Relaxed point defects in MgB9N (R-3m)

Each is one defect in a periodic cell, named by the atoms that it adds and removes. Nearby atoms may have rearranged, and its site needn't be the most stable one. Unless it was free, the lattice is the bulk crystal's, which may come from another functional.

Na in place of one Mg atom (B198Mg21N22Na, charge -1), relaxed in r2SCAN:
242
Lattice="-10.9556 3.1626 -6.6625 2.7389 -11.0691 -6.6625 -2.7389 -1.5813 13.325" pbc="T T T"
B -8.218 -6.877 -11.964
B -4.582 -8.998 -10.713
B -8.216 -5.715 -10.724
B -9.085 -4.211 -10.716
Na -8.217 -7.904 -9.373
B -5.469 -8.497 -9.269
B -9.077 -5.231 -9.272
B -7.356 -5.231 -9.27
B -8.217 -3.712 -9.274
B -5.486 -7.354 -8.009
B -6.373 -5.818 -8.01
B -4.596 -5.817 -8.007
B -8.216 -2.598 -8.006
B -9.102 -1.068 -8.006
N -2.739 -7.908 -7.319
N -8.216 -7.906 -7.149
B -2.738 -9.391 -6.977
B -9.489 -7.171 -6.95
B -6.943 -7.171 -6.952
B -4.027 -7.166 -6.978
B -1.455 -7.165 -6.981
B -5.48 -4.649 -6.979
B -9.67 -2.421 -6.977
B -6.762 -2.423 -6.979
B -1.284 -10.23 -6.33
B 1.286 -10.23 -6.337
B -5.477 -8.001 -6.328
B 0 -8.004 -6.334
B -9.504 -5.486 -6.327
B -6.929 -5.486 -6.329
B -4.022 -5.485 -6.334
B -8.215 -3.262 -6.334
B -9.671 -0.74 -6.332
N -5.477 -9.488 -5.986
N 0 -9.487 -5.991
N -8.216 -4.743 -5.985
N -2.737 -4.743 -5.995
B -2.741 -10.049 -5.305
B -10.086 -6.827 -5.29
B -6.348 -6.828 -5.291
B -4.584 -6.833 -5.301
B -0.885 -6.834 -5.309
B -5.47 -5.299 -5.302
B -9.101 -2.092 -5.306
B -7.329 -2.095 -5.307
B -8.211 -0.562 -5.308
B -10.065 2.649 -5.3
B -8.19 0.565 -4.05
B -9.057 2.069 -4.061
B -8.216 -8.915 -4.045
B -2.733 -8.914 -4.049
B -9.089 -7.402 -4.045
B -7.343 -7.403 -4.043
B -3.599 -7.401 -4.048
B -1.858 -7.407 -4.047
B -5.469 -4.164 -4.049
B -10.087 -2.653 -4.049
B -6.346 -2.659 -4.049
B -4.603 -2.655 -4.046
Mg -5.473 -9.487 -3.903
Mg 0.095 -9.543 -3.898
Mg -2.737 -4.757 -3.909
Mg -8.223 -4.742 -3.902
Mg -5.492 0.009 -3.91
Mg -10.956 0.11 -3.896
Mg -5.476 -6.329 -2.755
Mg -8.232 -1.551 -2.752
Mg 0.022 -6.352 -2.745
Mg -2.738 -1.578 -2.745
B -9.087 -8.41 -2.602
B -7.347 -8.41 -2.6
B -3.605 -8.41 -2.607
B -1.858 -8.416 -2.608
B -8.217 -6.903 -2.6
B -2.73 -6.904 -2.603
B -10.089 -3.66 -2.606
B -6.347 -3.666 -2.607
B -4.604 -3.665 -2.605
B -0.872 -3.668 -2.604
B -5.477 -2.156 -2.603
B -10.958 -2.145 -2.608
B -9.069 1.081 -2.608
B -7.323 1.067 -2.611
B -9.102 -4.23 -1.352
B -7.331 -4.232 -1.35
B 0.012 -10.517 -1.347
B -10.072 -8.978 -1.348
B -6.361 -8.978 -1.348
B -4.589 -8.978 -1.349
B -0.878 -8.979 -1.346
B 0.898 -8.98 -1.345
B -8.217 -5.765 -1.348
B -2.736 -5.766 -1.348
B -3.622 -4.233 -1.349
B -1.851 -4.233 -1.345
B -10.955 -1.013 -1.347
B -5.475 -1.023 -1.345
B -10.068 0.525 -1.346
B -6.357 0.509 -1.345
B -4.588 0.51 -1.342
N -10.957 -6.324 -0.663
N -5.478 -6.327 -0.666
N 0.001 -6.324 -0.656
N -8.217 -1.579 -0.665
N -2.739 -1.583 -0.658
B -4.02 -10.329 -0.32
B -1.449 -10.329 -0.319
B -10.957 -7.81 -0.317
B -5.478 -7.809 -0.32
B 0.003 -7.81 -0.316
B -9.671 -5.583 -0.322
B -6.763 -5.584 -0.321
B -4.194 -5.585 -0.323
B -1.284 -5.584 -0.316
B -8.217 -3.061 -0.323
B -2.739 -3.066 -0.317
B -9.502 -0.835 -0.319
B -6.933 -0.839 -0.32
B -4.023 -0.84 -0.314
B -1.452 -0.84 -0.315
B -10.956 1.693 -0.289
B 0 -11.164 0.334
B -9.504 -8.649 0.326
B -6.932 -8.648 0.326
B -4.023 -8.649 0.323
B -1.455 -8.647 0.325
B -8.217 -6.424 0.326
B -2.74 -6.424 0.323
B -9.67 -3.902 0.319
B -6.763 -3.904 0.322
B -4.196 -3.907 0.321
B -1.285 -3.904 0.332
B -10.955 -1.679 0.324
B -5.479 -1.681 0.323
B 0 -1.677 0.327
B -9.503 0.838 0.334
B -6.933 0.839 0.327
N -8.217 -7.907 0.669
N -2.741 -7.906 0.663
N -10.956 -3.163 0.658
N -5.479 -3.164 0.661
N -0.001 -3.162 0.673
B -6.357 -10.001 1.35
B -9.102 -5.248 1.349
B -8.215 -3.718 1.349
B -4.589 -9.999 1.352
B -0.895 -9.994 1.358
B -5.476 -8.466 1.352
B -0.009 -8.46 1.361
B -7.332 -5.254 1.352
B -3.63 -5.26 1.35
B -1.858 -5.256 1.355
B -2.748 -3.727 1.353
B -11.842 -0.521 1.358
B -10.07 -0.521 1.359
B -6.368 -0.514 1.352
B -4.6 -0.516 1.355
B -0.892 -0.515 1.361
B -10.956 1.004 1.371
B -3.614 -10.565 2.615
B -1.874 -10.562 2.615
B -5.483 -7.333 2.611
B -0.007 -7.323 2.614
B -10.084 -5.793 2.612
B -6.353 -5.824 2.61
B -4.61 -5.824 2.614
B -0.874 -5.813 2.614
B -8.213 -2.591 2.614
B -2.766 -2.6 2.612
B -9.087 -1.087 2.613
B -7.345 -1.08 2.615
B -3.634 -1.094 2.613
B -1.898 -1.095 2.603
Mg -10.955 -3.175 2.745
Mg -8.31 -7.96 2.762
Mg -2.74 -7.899 2.753
Mg -5.469 -3.163 2.751
Mg -5.51 -9.488 3.918
Mg -0.001 -9.483 3.911
Mg -8.233 -4.769 3.915
Mg -2.731 -4.716 3.914
Mg -10.956 -0.002 3.912
Mg -5.445 -0.005 3.913
B -1.869 -11.571 4.056
B -2.743 -10.063 4.059
B -6.359 -6.834 4.051
B -4.613 -6.832 4.057
B -0.875 -6.821 4.057
B -5.483 -5.323 4.058
B -9.088 -2.089 4.057
B -7.345 -2.088 4.06
B -3.634 -2.098 4.051
B -1.888 -2.083 4.056
B -8.217 -0.578 4.056
B -2.748 -0.593 4.057
B -0.886 -12.14 5.312
B -2.741 -8.928 5.315
B -3.627 -7.394 5.313
B -1.856 -7.393 5.313
B -5.481 -4.188 5.319
B -10.069 -2.65 5.318
B -6.365 -2.655 5.318
B -4.597 -2.656 5.321
B -0.886 -2.638 5.314
B -8.214 0.557 5.313
N -8.217 -4.745 6.004
N -2.74 -4.742 6.002
N -10.955 0 6.002
N -5.475 -0.002 6.001
B -1.286 -8.745 6.343
B -2.741 -6.224 6.341
B -6.934 -4.005 6.346
B -4.024 -4.003 6.347
B -1.453 -3.997 6.343
B -10.956 -1.483 6.346
B -5.478 -1.484 6.346
B -12.242 0.742 6.347
B -9.67 0.742 6.342
B -4.193 -7.065 6.986
B -1.286 -7.064 6.983
B -5.478 -4.843 6.99
B -9.5 -2.324 6.988
B -6.932 -2.324 6.988
B -4.023 -2.323 6.992
B -1.452 -2.324 6.996
B -8.213 -0.099 6.985
N -8.215 -1.582 7.327
N -2.74 -1.582 7.34
B -1.855 -8.41 8.014
B -2.741 -6.881 8.014
B -6.364 -3.674 8.018
B -4.594 -3.675 8.02
B -5.479 -2.141 8.019
B -2.741 -5.753 9.277
B -3.61 -4.241 9.277
B -1.867 -4.248 9.277
B -5.479 -1.004 9.275
Mg -2.732 -1.577 9.424
B -1.869 -5.25 10.723
B -2.738 -3.739 10.719
B -6.351 -0.503 10.721
B -2.739 -2.604 11.976

Na in place of one Mg atom (B198Mg21N22Na, atomic moments summing to 0.7 μB), relaxed in r2SCAN:
242
Lattice="-10.9556 3.1626 -6.6625 2.7389 -11.0691 -6.6625 -2.7389 -1.5813 13.325" pbc="T T T"
B -8.216 -6.876 -11.968
B -4.581 -8.997 -10.715
B -8.217 -5.714 -10.729
B -9.087 -4.21 -10.717
Na -8.216 -7.904 -9.371
B -5.47 -8.499 -9.272
B -9.076 -5.229 -9.275
B -7.358 -5.229 -9.274
B -8.217 -3.711 -9.276
B -5.487 -7.365 -8.01
B -6.382 -5.813 -8.011
B -4.605 -5.821 -8.011
B -8.216 -2.597 -8.009
B -9.101 -1.066 -8.01
N -2.739 -7.908 -7.322
N -8.215 -7.905 -7.092
B -2.738 -9.391 -6.981
B -4.022 -7.169 -6.979
B -1.454 -7.165 -6.985
B -5.481 -4.645 -6.981
B -9.669 -2.419 -6.981
B -6.762 -2.421 -6.982
B -9.501 -7.166 -6.947
B -6.931 -7.163 -6.949
B -1.283 -10.23 -6.336
B 1.287 -10.23 -6.344
B -5.465 -8.01 -6.331
B 0.001 -8.004 -6.34
B -9.501 -5.475 -6.328
B -6.93 -5.473 -6.33
B -4.024 -5.488 -6.339
B -8.215 -3.258 -6.337
B -9.671 -0.739 -6.336
N -5.476 -9.489 -5.988
N 0.001 -9.487 -6.002
N -8.216 -4.742 -5.984
N -2.743 -4.747 -6.007
B -2.739 -10.049 -5.31
B -10.085 -6.829 -5.284
B -6.35 -6.83 -5.286
B -4.583 -6.838 -5.305
B -0.886 -6.834 -5.313
B -5.473 -5.296 -5.309
B -9.101 -2.092 -5.309
B -7.329 -2.094 -5.31
B -8.212 -0.562 -5.31
B -10.064 2.65 -5.304
B -2.731 -8.917 -4.053
B -1.859 -7.407 -4.053
B -5.475 -4.168 -4.051
B -10.085 -2.651 -4.052
B -6.347 -2.66 -4.053
B -4.605 -2.659 -4.051
B -8.19 0.564 -4.053
B -9.058 2.07 -4.065
B -8.214 -8.916 -4.045
B -9.089 -7.401 -4.045
B -7.34 -7.401 -4.042
B -3.601 -7.406 -4.046
Mg -5.457 -9.498 -3.896
Mg 0.095 -9.544 -3.918
Mg -8.222 -4.722 -3.894
Mg -2.73 -4.748 -3.912
Mg -5.488 0.006 -3.913
Mg -10.957 0.112 -3.917
Mg 0.018 -6.336 -2.751
Mg -8.219 -1.558 -2.758
Mg -5.464 -6.321 -2.741
Mg -2.742 -1.579 -2.745
B -9.087 -8.41 -2.606
B -7.343 -8.41 -2.604
B -3.599 -8.416 -2.607
B -1.849 -8.42 -2.616
B -8.217 -6.9 -2.605
B -2.727 -6.907 -2.604
B -10.087 -3.654 -2.605
B -6.348 -3.666 -2.609
B -4.605 -3.667 -2.608
B -0.87 -3.667 -2.608
B -5.477 -2.157 -2.607
B -10.958 -2.137 -2.617
B -9.068 1.083 -2.612
B -7.323 1.067 -2.613
B -10.07 -8.977 -1.354
B -6.359 -8.977 -1.352
B -4.587 -8.979 -1.352
B -0.868 -8.984 -1.352
B -8.218 -5.764 -1.352
B -2.736 -5.769 -1.351
B -9.102 -4.229 -1.355
B -7.33 -4.232 -1.353
B -3.623 -4.236 -1.352
B -10.956 -1.003 -1.354
B 0.011 -10.529 -1.347
B 0.909 -8.976 -1.346
B -1.852 -4.234 -1.349
B -5.474 -1.023 -1.35
B -10.06 0.532 -1.348
B -6.357 0.509 -1.349
B -4.588 0.51 -1.347
N -10.957 -6.322 -0.66
N -5.478 -6.327 -0.661
N 0.002 -6.325 -0.658
N -8.217 -1.579 -0.668
N -2.738 -1.584 -0.66
B -4.02 -10.33 -0.323
B -1.454 -10.33 -0.32
B -10.957 -7.809 -0.321
B -5.477 -7.809 -0.321
B 0.005 -7.806 -0.317
B -9.672 -5.581 -0.323
B -6.763 -5.583 -0.321
B -4.194 -5.587 -0.322
B -1.283 -5.584 -0.319
B -8.216 -3.061 -0.327
B -2.739 -3.066 -0.321
B -9.498 -0.836 -0.322
B -6.932 -0.84 -0.324
B -4.022 -0.841 -0.318
B -1.452 -0.839 -0.32
B -10.958 1.68 -0.288
B -0.012 -11.172 0.331
B -4.021 -8.651 0.32
B -9.503 -8.648 0.319
B -6.931 -8.648 0.322
B -1.452 -8.647 0.319
B -8.217 -6.422 0.322
B -2.737 -6.425 0.321
B -9.67 -3.899 0.315
B -6.761 -3.903 0.318
B -4.195 -3.908 0.319
B -1.284 -3.904 0.325
B -10.954 -1.678 0.316
B -5.478 -1.682 0.32
B 0.001 -1.677 0.321
B -9.492 0.833 0.331
B -6.929 0.837 0.324
N -10.957 -3.158 0.648
N -8.216 -7.906 0.657
N -2.735 -7.91 0.652
N -5.478 -3.165 0.657
N -0.001 -3.162 0.662
B -6.355 -10.001 1.349
B -4.587 -10 1.349
B -5.474 -8.465 1.35
B -7.333 -5.252 1.35
B -3.628 -5.262 1.35
B -9.103 -5.246 1.347
B -8.215 -3.716 1.346
B -2.746 -3.728 1.35
B -11.845 -0.521 1.35
B -6.367 -0.514 1.349
B -0.894 -9.997 1.353
B -0.005 -8.458 1.357
B -1.856 -5.257 1.352
B -10.066 -0.519 1.352
B -4.598 -0.515 1.352
B -0.891 -0.513 1.357
B -10.956 1.007 1.376
B -3.609 -10.567 2.608
B -1.869 -10.567 2.612
B -5.484 -7.335 2.608
B -0.001 -7.322 2.615
B -10.085 -5.791 2.61
B -6.356 -5.824 2.607
B -4.613 -5.826 2.613
B -0.872 -5.814 2.607
B -8.215 -2.588 2.608
B -2.764 -2.601 2.608
B -9.088 -1.081 2.612
B -7.345 -1.079 2.611
B -3.633 -1.094 2.609
B -1.897 -1.095 2.598
Mg -8.306 -7.958 2.743
Mg -2.749 -7.896 2.75
Mg -10.955 -3.179 2.743
Mg -5.471 -3.165 2.745
Mg -5.494 -9.495 3.91
Mg -0.013 -9.479 3.922
Mg -8.229 -4.755 3.909
Mg -2.741 -4.724 3.905
Mg -10.957 -0.015 3.926
Mg -5.455 -0.013 3.906
B -6.367 -6.839 4.043
B -3.633 -2.099 4.047
B -1.869 -11.573 4.054
B -2.74 -10.063 4.054
B -4.617 -6.834 4.055
B -0.875 -6.816 4.055
B -5.489 -5.324 4.057
B -9.089 -2.087 4.054
B -7.346 -2.088 4.055
B -1.889 -2.083 4.051
B -8.216 -0.578 4.055
B -2.748 -0.595 4.051
B -0.884 -12.139 5.308
B -2.74 -8.928 5.31
B -3.628 -7.395 5.308
B -1.857 -7.392 5.308
B -5.484 -4.189 5.314
B -6.367 -2.655 5.314
B -4.598 -2.657 5.316
B -10.069 -2.648 5.316
B -0.897 -2.631 5.313
B -8.214 0.556 5.311
N -8.218 -4.746 6.001
N -2.74 -4.741 5.997
N -10.953 0.001 6.006
N -5.474 -0.003 5.999
B -1.286 -8.744 6.341
B -2.743 -6.223 6.337
B -6.935 -4.004 6.343
B -4.026 -4.004 6.342
B -1.457 -4 6.339
B -10.956 -1.482 6.346
B -5.479 -1.486 6.342
B -12.241 0.743 6.344
B -9.669 0.742 6.342
B -4.195 -7.066 6.98
B -1.288 -7.062 6.979
B -5.481 -4.844 6.985
B -9.499 -2.323 6.987
B -6.934 -2.324 6.985
B -4.027 -2.326 6.989
B -1.465 -2.331 6.993
B -8.212 -0.1 6.983
N -8.215 -1.581 7.325
N -2.741 -1.583 7.34
B -1.856 -8.408 8.012
B -2.743 -6.878 8.009
B -6.365 -3.675 8.016
B -4.594 -3.677 8.016
B -5.479 -2.143 8.016
B -2.74 -5.749 9.27
B -3.612 -4.241 9.274
B -1.869 -4.242 9.275
B -5.478 -1.007 9.273
Mg -2.75 -1.586 9.432
B -1.867 -5.248 10.718
B -2.74 -3.739 10.717
B -6.35 -0.504 10.717
B -2.738 -2.603 11.972

C in place of one N atom (B198CMg22N21, charge -1), relaxed in r2SCAN:
242
Lattice="-10.9556 3.1626 -6.6625 2.7389 -11.0691 -6.6625 -2.7389 -1.5813 13.325" pbc="T T T"
B -8.218 -6.883 -11.969
B -4.599 -8.992 -10.72
B -8.215 -5.742 -10.711
B -9.083 -4.233 -10.721
Mg -8.218 -7.906 -9.434
B -5.464 -8.486 -9.27
B -9.092 -5.235 -9.272
B -7.342 -5.235 -9.269
B -8.217 -3.727 -9.277
B -5.448 -7.333 -8.02
B -6.335 -5.798 -8.021
B -4.567 -5.801 -8.01
B -8.217 -2.6 -8.015
B -9.104 -1.069 -8.012
C -8.217 -7.907 -7.35
N -2.729 -7.909 -7.322
B -2.736 -9.391 -6.982
B -9.516 -7.157 -7.008
B -6.918 -7.158 -7.01
B -4.01 -7.159 -6.983
B -1.45 -7.167 -6.982
B -5.466 -4.638 -6.984
B -9.673 -2.42 -6.984
B -6.762 -2.42 -6.984
B -5.47 -7.993 -6.353
B -9.517 -5.485 -6.353
B -6.919 -5.485 -6.354
B -1.285 -10.232 -6.334
B 1.283 -10.23 -6.336
B 0.001 -8.008 -6.336
B -4.011 -5.478 -6.337
B -8.217 -3.265 -6.345
B -9.672 -0.741 -6.338
N -5.48 -9.487 -6.017
N -0.001 -9.49 -5.987
N -8.217 -4.747 -6.017
N -2.727 -4.738 -5.994
B -2.743 -10.049 -5.31
B -10.089 -6.828 -5.321
B -6.349 -6.828 -5.323
B -4.582 -6.83 -5.313
B -0.883 -6.838 -5.31
B -5.468 -5.295 -5.312
B -9.102 -2.095 -5.312
B -7.331 -2.095 -5.312
B -8.215 -0.561 -5.313
B -10.069 2.648 -5.306
B -8.218 -8.916 -4.069
B -2.743 -8.91 -4.055
B -9.091 -7.403 -4.069
B -7.345 -7.403 -4.067
B -3.608 -7.396 -4.058
B -1.866 -7.404 -4.051
B -5.469 -4.163 -4.055
B -10.087 -2.663 -4.054
B -6.347 -2.657 -4.054
B -4.603 -2.653 -4.05
B -8.206 0.572 -4.057
B -9.079 2.078 -4.049
Mg -5.496 -9.479 -3.937
Mg 0.013 -9.496 -3.887
Mg -8.218 -4.767 -3.938
Mg -2.746 -4.752 -3.911
Mg -10.956 0.014 -3.888
Mg -5.485 0.003 -3.914
Mg -5.489 -6.332 -2.77
Mg -2.735 -1.577 -2.752
Mg 0.01 -6.347 -2.746
Mg -8.231 -1.569 -2.749
B -9.09 -8.411 -2.617
B -7.35 -8.411 -2.617
B -3.621 -8.405 -2.616
B -1.882 -8.405 -2.607
B -8.218 -6.905 -2.617
B -2.744 -6.897 -2.611
B -10.085 -3.678 -2.616
B -6.348 -3.668 -2.613
B -4.605 -3.662 -2.609
B -0.875 -3.665 -2.609
B -10.956 -2.172 -2.607
B -5.478 -2.156 -2.608
B -9.078 1.066 -2.608
B -7.335 1.072 -2.614
B -0.028 -10.495 -1.357
B -10.07 -8.977 -1.351
B -6.369 -8.976 -1.355
B -4.599 -8.975 -1.354
B -0.909 -8.964 -1.35
B 0.858 -8.96 -1.356
B -8.215 -5.773 -1.354
B -2.74 -5.762 -1.353
B -9.101 -4.24 -1.356
B -7.33 -4.239 -1.355
B -3.624 -4.229 -1.352
B -5.475 -1.024 -1.35
B -10.068 0.478 -1.355
B -6.357 0.508 -1.352
B -1.854 -4.229 -1.349
B -10.954 -1.051 -1.348
B -4.588 0.508 -1.347
N -10.955 -6.329 -0.669
N -5.478 -6.327 -0.674
N -0.006 -6.315 -0.662
N -8.211 -1.592 -0.665
N -2.739 -1.581 -0.661
B -4.03 -10.327 -0.325
B -1.469 -10.321 -0.324
B -10.956 -7.81 -0.32
B -5.483 -7.808 -0.325
B -0.014 -7.8 -0.323
B -9.669 -5.589 -0.326
B -6.762 -5.589 -0.325
B -4.196 -5.582 -0.329
B -1.288 -5.579 -0.32
B -8.215 -3.071 -0.326
B -2.741 -3.063 -0.32
B -9.5 -0.857 -0.321
B -6.931 -0.843 -0.324
B -4.024 -0.841 -0.318
B -1.455 -0.84 -0.319
B -10.956 1.662 -0.346
B -0.008 -11.156 0.31
B -9.503 -8.65 0.326
B -6.937 -8.649 0.322
B -4.031 -8.646 0.32
B -1.469 -8.641 0.322
B -8.216 -6.428 0.322
B -2.746 -6.42 0.32
B -9.67 -3.912 0.318
B -6.763 -3.909 0.319
B -4.197 -3.903 0.318
B -1.288 -3.902 0.328
B -10.954 -1.696 0.325
B -5.479 -1.681 0.32
B -0.001 -1.681 0.327
B -9.507 0.827 0.311
B -6.936 0.84 0.317
N -8.219 -7.909 0.672
N -2.753 -7.9 0.664
N -10.953 -3.178 0.666
N -5.481 -3.164 0.661
N -0.002 -3.164 0.674
B -6.365 -10.001 1.346
B -4.596 -9.999 1.349
B -0.901 -9.993 1.349
B -5.482 -8.466 1.349
B -0.014 -8.459 1.348
B -9.1 -5.258 1.347
B -7.33 -5.259 1.349
B -3.631 -5.254 1.345
B -8.215 -3.727 1.348
B -2.747 -3.722 1.35
B -6.367 -0.513 1.349
B -10.957 1.003 1.342
B -1.86 -5.254 1.352
B -11.842 -0.527 1.35
B -10.069 -0.527 1.352
B -4.598 -0.515 1.352
B -0.889 -0.514 1.356
B -3.617 -10.565 2.612
B -1.875 -10.561 2.611
B -5.476 -7.33 2.607
B -0.008 -7.332 2.603
B -10.085 -5.814 2.606
B -6.345 -5.822 2.607
B -4.602 -5.82 2.607
B -0.875 -5.822 2.61
B -8.213 -2.595 2.61
B -2.752 -2.59 2.605
B -9.087 -1.088 2.607
B -7.345 -1.081 2.61
B -3.62 -1.086 2.607
B -1.878 -1.084 2.614
Mg -2.73 -7.913 2.749
Mg -5.473 -3.159 2.749
Mg -8.233 -7.917 2.772
Mg -10.956 -3.161 2.75
Mg -5.501 -9.486 3.919
Mg 0.009 -9.492 3.897
Mg -8.226 -4.763 3.917
Mg -2.727 -4.726 3.919
Mg -10.955 0.008 3.895
Mg -5.462 0.004 3.914
B -4.599 -6.828 4.05
B -3.621 -2.091 4.049
B -1.869 -11.573 4.053
B -2.743 -10.066 4.057
B -6.338 -6.823 4.052
B -0.873 -6.837 4.05
B -5.471 -5.317 4.051
B -9.087 -2.089 4.052
B -7.345 -2.087 4.055
B -1.879 -2.097 4.055
B -8.219 -0.577 4.05
B -2.754 -0.58 4.056
B -0.887 -12.14 5.313
B -2.739 -8.933 5.315
B -3.622 -7.398 5.312
B -1.852 -7.4 5.313
B -5.477 -4.185 5.312
B -10.071 -2.65 5.312
B -6.362 -2.652 5.311
B -4.595 -2.653 5.313
B -0.886 -2.685 5.305
B -8.221 0.559 5.307
N -2.744 -4.754 6.003
N -8.212 -4.735 6.001
N -10.958 -0.001 5.993
N -5.489 0 5.998
B -1.284 -8.751 6.341
B -2.738 -6.233 6.342
B -6.93 -3.999 6.341
B -4.023 -4.003 6.342
B -1.454 -4.019 6.34
B -10.957 -1.483 6.34
B -5.48 -1.482 6.34
B -12.241 0.74 6.342
B -9.674 0.741 6.336
B -4.188 -7.067 6.986
B -1.282 -7.074 6.985
B -5.473 -4.839 6.986
B -9.502 -2.323 6.983
B -6.931 -2.322 6.983
B -4.019 -2.319 6.981
B -1.448 -2.336 6.972
B -8.219 -0.098 6.98
N -8.217 -1.581 7.323
N -2.736 -1.58 7.31
B -1.852 -8.42 8.013
B -2.736 -6.887 8.015
B -6.361 -3.67 8.014
B -4.59 -3.67 8.015
B -5.476 -2.137 8.012
B -2.741 -5.754 9.276
B -3.609 -4.24 9.271
B -1.866 -4.248 9.274
B -5.478 -1.004 9.271
Mg -2.719 -1.572 9.387
B -1.871 -5.248 10.72
B -2.739 -3.737 10.715
B -6.351 -0.506 10.716
B -2.74 -2.605 11.976
